Relaxed crystal structures

Hg4Te2SeS (I-4), relaxed in r2SCAN+rVV10:
{"group": "I-4", "cell": {"a": 6.273, "c": 12.523}, "sites": [["Hg", "8g", 0.2769, 0.2426, 0.128], ["Te", "2a", 0, 0, 0], ["Te", "2c", 0, 0.5, 0.25], ["Se", "2b", 0, 0, 0.5], ["S", "2d", 0, 0.5, 0.75]]}

Hg4Te2SeS (I-42m), relaxed in r2SCANh:
{"group": "I-42m", "cell": {"a": 6.309, "c": 12.544}, "sites": [["Hg", "8i", 0.2426, 0.2426, 0.3855], ["Te", "4d", 0, 0.5, 0.25], ["Se", "2a", 0, 0, 0], ["S", "2b", 0, 0, 0.5]]}
